Relaxed point defects in Mn6AlGe (P4/mmm)

Each is one defect in a periodic cell, named by the atoms that it adds and removes. Nearby atoms may have rearranged, and its site needn't be the most stable one. Unless it was free, the lattice is the bulk crystal's, which may come from another functional.

One Mn vacancy (Al8Ge8Mn47, net moment 40.6 μB), relaxed in r2SCAN:
63
Lattice="0 -7.7964 7.3359 -7.7964 0 7.3359 -15.5927 -15.5927 14.6718" pbc="T T T"
Al -3.884 -3.895 3.674
Mn -1.945 -3.917 5.502
Mn -3.898 -1.949 5.491
Ge -5.864 -5.847 7.319
Mn -3.917 -3.896 7.325
Ge -5.848 -1.944 7.33
Mn -7.796 -9.742 9.18
Mn -3.898 -9.745 9.179
Mn -9.74 -7.802 9.181
Mn -5.853 -7.802 9.181
Mn -7.796 -5.847 9.179
Mn -3.934 -5.847 9.162
Mn -9.74 -3.893 9.181
Mn -9.744 -9.748 11.004
Mn -5.849 -9.748 11.004
Al -11.68 -7.799 11.01
Al -7.796 -7.793 11.008
Al -3.912 -7.799 11.01
Mn -9.738 -5.847 11.006
Mn -5.855 -5.847 11.006
Mn -9.737 -11.694 12.811
Mn -5.856 -11.694 12.811
Mn -11.695 -9.745 12.827
Mn -7.796 -9.74 12.828
Mn -9.741 -7.777 12.838
Mn -11.693 -5.847 12.828
Mn -15.593 -15.534 14.726
Ge -13.659 -13.644 14.698
Ge -9.728 -13.644 14.655
Mn -15.593 -11.753 14.726
Mn -11.675 -11.692 14.661
Mn -7.796 -11.7 14.664
Ge -13.644 -9.75 14.666
Ge -9.745 -9.741 14.666
Mn -11.714 -7.799 14.661
Mn -15.593 -17.546 16.516
Mn -11.695 -17.542 16.514
Mn -13.63 -15.576 16.51
Mn -11.659 -13.644 16.497
Mn -13.63 -11.711 16.51
Al -15.593 -19.494 18.344
Al -11.709 -19.488 18.346
Mn -17.54 -17.54 18.34
Mn -13.645 -17.54 18.34
Al -15.593 -15.559 18.297
Mn -17.563 -13.644 18.323
Mn -13.623 -13.644 18.323
Al -15.593 -11.728 18.297
Mn -17.533 -15.593 20.147
Mn -13.652 -15.593 20.147
Mn -15.593 -13.644 20.11
Mn -15.593 -21.44 20.184
Mn -13.648 -19.51 20.174
Mn -15.593 -17.547 20.164
Mn -19.492 -13.644 20.164
Ge -17.527 -21.44 22.034
Ge -17.541 -17.547 22.002
Mn -19.472 -15.595 21.997
Mn -15.593 -15.587 22
Mn -17.556 -23.372 23.846
Mn -17.556 -19.507 23.846
Mn -21.446 -19.486 23.853
Mn -21.445 -23.37 27.51

One Al vacancy (Al7Ge8Mn48, net moment 46.2 μB), relaxed in r2SCAN:
63
Lattice="0 -7.7964 7.3359 -7.7964 0 7.3359 -15.5927 -15.5927 14.6718" pbc="T T T"
Al -3.898 -3.898 3.668
Mn -1.95 -3.898 5.492
Mn -3.898 -1.95 5.492
Mn -3.898 -7.796 7.336
Ge -5.852 -5.852 7.337
Ge -1.944 -5.852 7.335
Mn -7.796 -3.898 7.336
Mn -3.898 -3.898 7.336
Ge -5.852 -1.944 7.335
Mn -7.796 -9.737 9.174
Mn -3.898 -9.746 9.18
Mn -9.737 -7.796 9.174
Mn -5.856 -7.796 9.174
Mn -7.796 -5.856 9.174
Mn -9.746 -3.898 9.18
Al -11.695 -11.695 11.004
Al -7.796 -11.675 11.004
Mn -9.743 -9.743 11.004
Mn -5.85 -9.743 11.004
Al -11.675 -7.796 11.004
Al -7.796 -7.796 11.004
Al -3.918 -7.796 11.004
Mn -9.743 -5.85 11.004
Mn -5.85 -5.85 11.004
Al -7.796 -3.918 11.004
Mn -9.746 -11.695 12.828
Mn -5.846 -11.695 12.828
Mn -11.695 -9.746 12.828
Mn -7.796 -9.737 12.833
Mn -9.737 -7.796 12.833
Mn -5.856 -7.796 12.833
Mn -7.796 -5.856 12.833
Mn -11.695 -5.846 12.828
Mn -15.593 -15.593 14.719
Mn -11.695 -15.593 14.672
Ge -13.648 -13.648 14.67
Ge -9.741 -13.648 14.673
Mn -15.593 -11.695 14.672
Mn -11.695 -11.695 14.672
Ge -13.648 -9.741 14.673
Ge -9.741 -9.741 14.67
Mn -11.695 -17.543 16.516
Mn -11.695 -13.643 16.516
Mn -17.543 -11.695 16.516
Mn -13.643 -11.695 16.516
Mn -15.593 -17.533 16.567
Mn -17.533 -15.593 16.567
Mn -13.653 -15.593 16.567
Mn -15.593 -13.653 16.567
Mn -17.539 -17.539 18.34
Mn -13.646 -17.539 18.34
Mn -17.539 -13.646 18.34
Mn -13.646 -13.646 18.34
Mn -15.593 -17.533 20.113
Mn -17.533 -15.593 20.113
Mn -13.653 -15.593 20.113
Mn -15.593 -13.653 20.113
Mn -13.643 -19.491 20.164
Mn -19.491 -13.643 20.164
Ge -17.537 -17.537 22.009
Mn -15.593 -15.593 21.961
Mn -19.491 -21.439 23.852
Mn -21.439 -19.491 23.852

One Ge vacancy (Al8Ge7Mn48, net moment 43.4 μB), relaxed in r2SCAN:
63
Lattice="0 -7.7964 7.3359 -7.7964 0 7.3359 -15.5927 -15.5927 14.6718" pbc="T T T"
Mn -1.949 -1.949 3.668
Mn -1.946 -3.897 5.492
Mn -3.897 -1.946 5.492
Mn -7.796 -7.796 7.336
Mn -3.899 -7.796 7.336
Ge -5.847 -5.847 7.336
Ge -1.958 -5.847 7.336
Mn -7.796 -3.899 7.336
Mn -3.899 -3.899 7.336
Ge -5.847 -1.958 7.336
Mn -7.798 -9.749 9.18
Mn -3.897 -9.749 9.18
Mn -9.749 -7.798 9.18
Mn -5.847 -7.796 9.194
Mn -7.796 -5.847 9.194
Mn -9.749 -3.897 9.18
Al -11.695 -11.695 11.01
Mn -9.745 -9.745 11.004
Mn -5.847 -9.745 11.004
Al -7.796 -7.796 11.01
Mn -9.745 -5.847 11.004
Mn -9.749 -11.693 12.828
Mn -5.847 -11.695 12.814
Mn -11.693 -9.749 12.828
Mn -7.798 -9.742 12.828
Mn -9.742 -7.798 12.828
Mn -11.695 -5.847 12.814
Mn -11.7 -13.644 12.872
Mn -13.644 -11.7 12.872
Mn -15.58 -15.58 14.672
Mn -11.708 -15.58 14.672
Ge -9.736 -13.644 14.672
Mn -15.58 -11.708 14.672
Mn -11.708 -11.708 14.672
Ge -13.644 -9.736 14.672
Ge -9.745 -9.745 14.672
Mn -15.594 -17.538 16.516
Mn -11.693 -17.538 16.516
Mn -17.538 -15.594 16.516
Mn -13.644 -15.587 16.472
Mn -15.587 -13.644 16.472
Mn -11.7 -13.644 16.472
Mn -17.538 -11.693 16.516
Mn -13.644 -11.7 16.472
Al -15.593 -19.491 18.346
Mn -13.644 -17.542 18.34
Al -19.491 -15.593 18.346
Al -15.593 -15.593 18.333
Al -11.695 -15.593 18.333
Mn -17.542 -13.644 18.34
Mn -13.644 -13.644 18.279
Al -15.593 -11.695 18.333
Al -11.695 -11.695 18.333
Mn -13.644 -15.592 20.15
Mn -15.592 -13.644 20.15
Mn -15.587 -21.44 20.208
Mn -15.594 -17.545 20.164
Mn -21.44 -15.587 20.208
Mn -17.545 -15.594 20.164
Ge -17.542 -17.542 22.008
Mn -19.492 -21.44 23.866
Mn -21.44 -19.492 23.866
Mn -21.44 -21.44 25.737
